Relaxed surfaces of CaGa2O4 (Pnma)

Miller indices refer to the conventional cell with roughly a = 9.2 Å, b = 3.0 Å, c = 10.7 Å. A slab's termination, or an adsorbate's site, needn't be the most stable one. Unless it was free, the lattice is the bulk crystal's, which may come from another functional.

A (100) slab (4 Ca, 8 Ga and 16 O atoms), relaxed in r2SCAN:
28
Lattice="2.9836 0 0 0 10.5645 0 0 0 24.0006" pbc="T T F"
Ca 2.238 3.56 7.78
O 0.746 1.893 8.01
O 0.746 5.251 8.216
O 2.238 9.813 8.88
Ga 2.238 6.366 9.031
Ga 2.238 1.118 9.096
O 0.746 7.472 9.462
O 2.238 3.079 10.049
Ga 0.746 9.351 9.972
O 0.746 0.754 10.474
O 2.238 5.477 10.747
Ga 0.746 4.101 10.753
O 2.238 8.787 11.463
Ca 0.746 6.923 11.944
Ca 2.238 1.641 12.056
O 0.746 3.505 12.538
Ga 2.238 9.383 13.248
O 0.746 0.194 13.253
O 2.238 6.037 13.527
Ga 2.238 4.069 14.029
O 0.746 8.361 13.951
O 2.238 2.19 14.538
Ga 0.746 6.4 14.904
Ga 0.746 1.084 14.97
O 0.746 4.531 15.121
O 2.238 10.533 15.784
O 2.238 7.175 15.991
Ca 0.746 8.843 16.221

A (100) slab with F added as an adsorbate (8 Ca, 1 F, 16 Ga and 32 O atoms, net moment 1 μB), relaxed in r2SCAN with the first 32 atoms held:
57
Lattice="5.9672 0 0 0 10.5645 0 0 0 24.0006" pbc="T T F"
Ca 2.238 3.56 6.53
Ca 5.221 3.56 6.53
O 0.746 1.893 6.76
O 3.73 1.893 6.76
O 0.746 5.251 6.966
O 3.73 5.251 6.966
O 2.238 9.813 7.63
O 5.221 9.813 7.63
Ga 2.238 1.118 7.846
Ga 5.221 1.118 7.846
Ga 2.238 6.366 7.781
Ga 5.221 6.366 7.781
O 0.746 7.472 8.212
O 3.73 7.472 8.212
Ga 0.746 9.351 8.722
Ga 3.73 9.351 8.722
O 2.238 3.079 8.799
O 5.221 3.079 8.799
O 0.746 0.754 9.224
O 3.73 0.754 9.224
Ga 0.746 4.101 9.503
Ga 3.73 4.101 9.503
O 2.238 5.477 9.497
O 5.221 5.477 9.497
O 2.238 8.787 10.213
O 5.221 8.787 10.213
Ca 0.746 6.923 10.694
Ca 3.73 6.923 10.694
Ca 2.238 1.641 10.806
Ca 5.221 1.641 10.806
O 0.746 3.505 11.288
O 3.73 3.505 11.288
O 0.723 0.179 11.959
O 3.752 0.18 11.959
Ga 5.221 9.363 12.024
Ga 2.237 9.38 12.078
O 2.238 5.967 12.241
O 5.221 6.02 12.266
Ga 5.221 4.061 12.744
O 0.741 8.312 12.687
O 3.734 8.312 12.687
Ga 2.236 4.041 12.77
O 2.237 2.189 13.3
O 5.221 2.196 13.271
Ga 0.735 1.031 13.683
Ga 3.74 1.032 13.683
Ga 0.697 6.479 13.663
Ga 3.778 6.481 13.662
O 0.743 4.576 13.84
O 3.73 4.577 13.838
O 2.238 10.415 14.255
O 5.221 10.518 14.501
O 2.237 7.138 14.64
O 5.221 7.179 14.77
Ca 0.781 8.877 15.253
Ca 3.693 8.877 15.255
F 2.237 9.076 16.822

A (100) slab with F added as an adsorbate (8 Ca, 1 F, 16 Ga and 32 O atoms, net moment 1 μB), relaxed in r2SCAN with the first 32 atoms held:
57
Lattice="5.9672 0 0 0 10.5645 0 0 0 24.0006" pbc="T T F"
Ca 2.238 3.56 6.53
Ca 5.221 3.56 6.53
O 0.746 1.893 6.76
O 3.73 1.893 6.76
O 0.746 5.251 6.966
O 3.73 5.251 6.966
O 2.238 9.813 7.63
O 5.221 9.813 7.63
Ga 2.238 1.118 7.846
Ga 5.221 1.118 7.846
Ga 2.238 6.366 7.781
Ga 5.221 6.366 7.781
O 0.746 7.472 8.212
O 3.73 7.472 8.212
Ga 0.746 9.351 8.722
Ga 3.73 9.351 8.722
O 2.238 3.079 8.799
O 5.221 3.079 8.799
O 0.746 0.754 9.224
O 3.73 0.754 9.224
Ga 0.746 4.101 9.503
Ga 3.73 4.101 9.503
O 2.238 5.477 9.497
O 5.221 5.477 9.497
O 2.238 8.787 10.213
O 5.221 8.787 10.213
Ca 0.746 6.923 10.694
Ca 3.73 6.923 10.694
Ca 2.238 1.641 10.806
Ca 5.221 1.641 10.806
O 0.746 3.505 11.288
O 3.73 3.505 11.288
O 0.699 0.189 11.977
O 3.733 0.188 11.961
Ga 5.213 9.361 12.014
Ga 2.216 9.388 12.08
O 2.319 5.915 12.291
O 5.2 6.034 12.282
Ga 5.161 4.095 12.7
O 0.73 8.297 12.671
O 3.72 8.332 12.673
Ga 2.077 4.017 12.77
O 2.199 2.199 13.313
O 5.17 2.227 13.281
Ga 0.693 1.046 13.7
Ga 3.71 1.028 13.684
Ga 0.671 6.466 13.747
Ga 3.716 6.617 13.671
O 3.609 4.648 13.806
O 0.641 4.569 13.867
O 2.215 10.43 14.267
O 5.188 10.541 14.52
O 2.195 7.175 14.697
O 5.171 7.21 14.794
Ca 0.749 8.889 15.247
Ca 3.635 8.909 15.363
F 2.141 9.177 16.871

A (100) slab (8 Ca, 16 Ga and 32 O atoms), relaxed in r2SCAN with the first 32 atoms held:
56
Lattice="5.9672 0 0 0 10.5645 0 0 0 24.0006" pbc="T T F"
Ca 2.238 3.56 6.53
Ca 5.221 3.56 6.53
O 0.746 1.893 6.76
O 3.73 1.893 6.76
O 0.746 5.251 6.966
O 3.73 5.251 6.966
O 2.238 9.813 7.63
O 5.221 9.813 7.63
Ga 2.238 1.118 7.846
Ga 5.221 1.118 7.846
Ga 2.238 6.366 7.781
Ga 5.221 6.366 7.781
O 0.746 7.472 8.212
O 3.73 7.472 8.212
Ga 0.746 9.351 8.722
Ga 3.73 9.351 8.722
O 2.238 3.079 8.799
O 5.221 3.079 8.799
O 0.746 0.754 9.224
O 3.73 0.754 9.224
Ga 0.746 4.101 9.503
Ga 3.73 4.101 9.503
O 2.238 5.477 9.497
O 5.221 5.477 9.497
O 2.238 8.787 10.213
O 5.221 8.787 10.213
Ca 0.746 6.923 10.694
Ca 3.73 6.923 10.694
Ca 2.238 1.641 10.806
Ca 5.221 1.641 10.806
O 0.746 3.505 11.288
O 3.73 3.505 11.288
O 0.745 0.194 12.003
O 3.729 0.194 12.003
Ga 2.237 9.383 11.998
Ga 5.221 9.383 11.998
O 2.237 6.037 12.275
O 5.221 6.037 12.276
O 0.745 8.36 12.701
O 3.728 8.361 12.7
Ga 2.237 4.07 12.778
Ga 5.221 4.07 12.779
O 2.238 2.19 13.287
O 5.22 2.19 13.287
Ga 0.745 1.084 13.718
Ga 3.729 1.082 13.719
Ga 0.745 6.401 13.653
Ga 3.728 6.401 13.652
O 0.745 4.532 13.871
O 3.729 4.532 13.871
O 2.236 10.532 14.532
O 5.22 10.532 14.532
O 2.236 7.175 14.74
O 5.22 7.175 14.74
Ca 0.745 8.843 14.969
Ca 3.728 8.842 14.97
